Relaxed point defects in SZr2O2Se (P4/nmm)

Each is one defect in a periodic cell, named by the atoms that it adds and removes. Nearby atoms may have rearranged, and its site needn't be the most stable one. Unless it was free, the lattice is the bulk crystal's, which may come from another functional.

One interstitial H atom (HO32S16Se16Zr32, charge +1), loosely relaxed in r2SCAN+rVV10:
97
Lattice="7.2528 7.2528 0 -7.2528 7.2528 0 0 0 13.0473" pbc="T T T"
S 0.892 0.906 0.818
S -2.735 4.529 0.827
S 0.89 4.537 0.825
S 4.518 4.535 0.827
S -2.739 8.159 0.82
S 0.888 8.158 0.824
S 4.522 8.159 0.822
S 0.89 11.78 0.825
Zr -0.924 2.719 1.927
Zr 2.705 2.722 1.922
Zr -4.548 6.34 1.922
Zr -0.922 6.346 1.931
Zr 6.329 6.344 1.926
Zr 2.705 6.35 1.933
Zr -0.921 9.968 1.931
Zr 2.704 9.965 1.934
O 0.892 2.72 3.157
O -0.923 4.531 3.171
O 2.704 4.534 3.165
O -2.736 6.342 3.162
O 0.89 6.346 3.17
O 4.52 6.345 3.169
O -4.549 8.157 3.155
O -0.926 8.156 3.169
O 2.704 8.156 3.173
O 6.331 8.157 3.162
O -2.736 9.971 3.161
O 0.889 9.967 3.171
O 4.519 9.968 3.169
O -0.924 11.782 3.171
O 2.703 11.779 3.165
O 0.891 13.593 3.156
Zr 0.892 0.905 4.363
Zr -2.737 4.528 4.395
Zr 0.89 4.537 4.396
Zr 4.516 4.533 4.394
Zr -2.74 8.158 4.385
Zr 0.889 8.157 4.408
Zr 4.517 8.158 4.406
Zr 0.889 11.778 4.397
Se -0.914 2.722 5.646
Se 2.701 2.745 5.625
Se -4.55 6.322 5.624
Se 6.336 6.344 5.644
Se 2.706 6.347 5.655
Se -0.931 6.35 5.653
Se -0.933 9.968 5.655
Se 2.703 9.968 5.653
Se 0.889 0.908 7.331
Se -2.731 4.528 7.428
Se 0.891 4.542 7.429
Se 4.52 4.538 7.429
Se -2.789 8.158 7.389
Se 0.881 8.158 7.423
Se 4.544 8.162 7.427
Se 0.891 11.782 7.428
H -4.775 8.162 7.532
Zr -0.926 2.75 8.696
Zr 2.719 2.797 8.731
Zr -4.537 6.267 8.733
Zr -0.92 6.336 8.677
Zr 2.708 6.361 8.663
Zr -0.92 9.979 8.677
Zr 2.706 9.957 8.662
Zr -0.926 13.57 8.694
O -0.897 0.907 9.88
O 0.9 2.731 9.898
O -0.922 4.536 9.918
O 2.71 4.558 9.925
O -2.738 6.331 9.91
O 0.888 6.349 9.903
O 4.528 6.347 9.908
O -4.557 8.157 9.876
O -0.942 8.156 9.892
O 2.708 8.158 9.906
O -2.736 9.983 9.911
O 0.886 9.965 9.903
O 4.525 9.971 9.908
O -0.922 11.78 9.915
O 2.705 11.758 9.926
O 0.897 13.587 9.899
Zr 0.896 0.907 11.145
Zr -2.74 8.157 11.147
Zr 0.888 8.157 11.141
Zr 4.524 8.159 11.142
Zr -2.731 4.521 11.171
Zr 0.89 4.549 11.164
Zr 4.524 4.544 11.17
Zr 0.887 11.767 11.164
S -0.915 2.718 12.246
S 2.704 2.722 12.244
S -4.55 6.343 12.243
S 6.338 6.348 12.246
S -0.925 9.968 12.25
S -0.925 6.349 12.25
S 2.707 6.352 12.253
S 2.705 9.966 12.253

One interstitial H atom (HO32S16Se16Zr32, charge -1), loosely relaxed in r2SCAN+rVV10:
97
Lattice="7.2528 7.2528 0 -7.2528 7.2528 0 0 0 13.0473" pbc="T T T"
S -2.693 4.49 0.838
S 0.876 4.577 0.838
S 4.562 4.575 0.838
S -6.281 8.16 0.815
S -2.789 8.159 0.815
S 0.88 8.159 0.827
S 4.555 8.161 0.828
S 0.874 11.743 0.838
Zr -0.899 2.723 1.926
Zr 2.719 2.747 1.932
Zr -4.536 6.319 1.932
Zr -0.916 6.343 1.926
Zr 2.72 6.359 1.933
Zr -0.916 9.973 1.925
Zr 2.717 9.96 1.933
Zr -0.899 13.599 1.925
O -0.893 0.909 3.165
O 0.914 2.728 3.161
O -0.908 4.532 3.182
O 2.721 4.549 3.171
O -2.728 6.337 3.161
O 0.901 6.353 3.169
O 4.54 6.355 3.17
O -4.535 8.159 3.169
O -0.923 8.157 3.165
O 2.718 8.16 3.169
O -2.726 9.979 3.161
O 0.899 9.964 3.17
O 4.537 9.967 3.168
O -0.908 11.786 3.18
O 2.716 11.769 3.171
O 0.911 13.593 3.161
Zr -2.719 4.526 4.411
Zr 0.902 4.54 4.41
Zr 4.536 4.539 4.41
Zr -6.342 8.161 4.401
Zr -2.729 8.158 4.4
Zr 0.894 8.158 4.407
Zr 4.542 8.162 4.406
Zr 0.899 11.779 4.41
Se -0.901 2.719 5.645
Se 2.719 2.726 5.641
Se -4.537 6.339 5.643
Se -0.915 6.349 5.646
Se 6.35 6.35 5.645
Se 2.721 6.353 5.643
Se -0.917 9.967 5.647
Se 2.717 9.966 5.645
Se -2.719 4.524 7.414
Se 0.904 4.543 7.413
Se 4.537 4.543 7.413
Se -6.336 8.162 7.408
Se -2.731 8.158 7.407
Se 0.901 8.158 7.408
Se 4.536 8.158 7.406
Se 0.901 11.774 7.412
Zr -0.892 2.71 8.684
Zr 2.72 2.742 8.656
Zr -4.536 6.324 8.656
Zr -0.923 6.357 8.684
Zr 2.72 6.356 8.651
Zr -0.924 9.96 8.685
Zr 2.717 9.963 8.651
Zr -0.891 13.611 8.684
O -4.536 8.16 9.846
O -0.901 0.908 9.881
O 0.924 2.727 9.895
O -0.908 4.533 9.891
O 2.721 4.561 9.879
O -6.331 6.342 9.897
O -2.739 6.339 9.896
O 0.904 6.356 9.891
O 4.536 6.357 9.891
O -0.916 8.157 9.882
O 2.718 8.159 9.888
O -2.737 9.977 9.897
O 0.901 9.961 9.892
O 4.534 9.963 9.89
O -0.908 11.786 9.889
O 2.715 11.758 9.879
Zr -2.727 4.501 11.147
Zr 0.911 4.563 11.147
Zr 4.528 4.564 11.147
Zr 0.889 8.159 11.132
Zr 4.548 8.16 11.131
Zr 0.908 11.755 11.147
Zr -6.216 8.162 11.19
Zr -2.853 8.157 11.189
H -4.531 8.16 12.033
S -0.883 2.709 12.242
S -0.934 6.358 12.242
S 2.72 6.397 12.247
S 2.718 9.922 12.247
S -0.934 9.959 12.242
S -0.882 13.613 12.243
S 2.72 3.014 12.265
S -4.535 6.053 12.264

One interstitial H atom (HO32S16Se16Zr32, atomic moments summing to 0.6 μB), loosely relaxed in r2SCAN+rVV10:
97
Lattice="7.2528 7.2528 0 -7.2528 7.2528 0 0 0 13.0473" pbc="T T T"
S 0.895 0.906 0.825
S -2.717 4.528 0.821
S 0.901 4.539 0.822
S 4.535 4.538 0.822
S -2.711 8.16 0.825
S 0.903 8.159 0.822
S 4.533 8.159 0.823
S 0.901 11.781 0.822
Zr -0.908 2.72 1.926
Zr 2.718 2.726 1.947
Zr -4.534 6.34 1.947
Zr -0.909 6.346 1.925
Zr 2.718 6.349 1.929
Zr 6.345 6.346 1.926
Zr -0.908 9.973 1.925
Zr 2.718 9.969 1.928
O -0.907 0.906 3.172
O -2.72 2.719 3.163
O 0.906 2.72 3.168
O -0.909 4.533 3.17
O 2.718 4.535 3.169
O -2.721 6.344 3.168
O 0.905 6.346 3.164
O 4.533 6.346 3.164
O -4.535 8.159 3.168
O -0.91 8.159 3.173
O 2.718 8.159 3.168
O -2.721 9.974 3.168
O 0.905 9.972 3.163
O -0.909 11.786 3.17
O 2.718 11.783 3.169
O 0.906 13.597 3.168
Zr 0.903 0.906 4.408
Zr -2.72 4.531 4.406
Zr 0.903 4.534 4.405
Zr 4.532 4.534 4.406
Zr -2.72 8.159 4.407
Zr 0.903 8.159 4.401
Zr 4.532 8.16 4.402
Zr 0.903 11.783 4.405
Se -0.908 2.719 5.648
Se 2.717 2.717 5.645
Se -4.536 6.348 5.647
Se -0.907 6.346 5.648
Se 2.716 6.349 5.645
Se 6.345 6.347 5.648
Se -0.908 9.973 5.648
Se 2.718 9.97 5.644
Se 0.906 0.906 7.415
Se -2.722 4.536 7.415
Se 0.906 4.535 7.413
Se 4.529 4.536 7.414
Se -2.718 8.158 7.413
Se 0.906 8.158 7.414
Se 4.533 8.155 7.412
Se 0.906 11.787 7.413
Zr -0.91 2.72 8.654
Zr 2.719 2.72 8.658
Zr -4.533 6.347 8.66
Zr -0.905 6.346 8.654
Zr 2.718 6.347 8.658
Zr 6.343 6.345 8.654
Zr -0.905 9.974 8.654
Zr 2.72 9.972 8.657
O 0.903 2.717 9.894
O -4.533 4.538 9.902
O -0.908 4.533 9.889
O 2.717 4.528 9.902
O -2.718 6.348 9.895
O 0.908 6.347 9.892
O 4.529 6.345 9.891
O -4.535 8.16 9.901
O -0.904 8.161 9.892
O 2.718 8.16 9.897
O 6.34 8.158 9.891
O -2.719 9.972 9.893
O 0.909 9.973 9.891
O 4.53 9.972 9.892
O -0.908 11.786 9.89
O 0.904 13.6 9.894
Zr 0.89 0.906 11.125
Zr -2.719 4.521 11.134
Zr 0.903 4.544 11.134
Zr 4.532 4.545 11.134
Zr -2.706 8.16 11.125
Zr 0.911 8.16 11.14
Zr 4.526 8.159 11.14
Zr 0.905 11.774 11.135
S -0.912 2.72 12.242
S -0.903 6.346 12.242
S 6.341 6.345 12.243
S 2.718 6.358 12.243
H -4.534 8.167 12.193
S -0.903 9.973 12.242
S 2.719 9.96 12.243
S 2.719 2.781 12.265
S -4.533 6.286 12.264
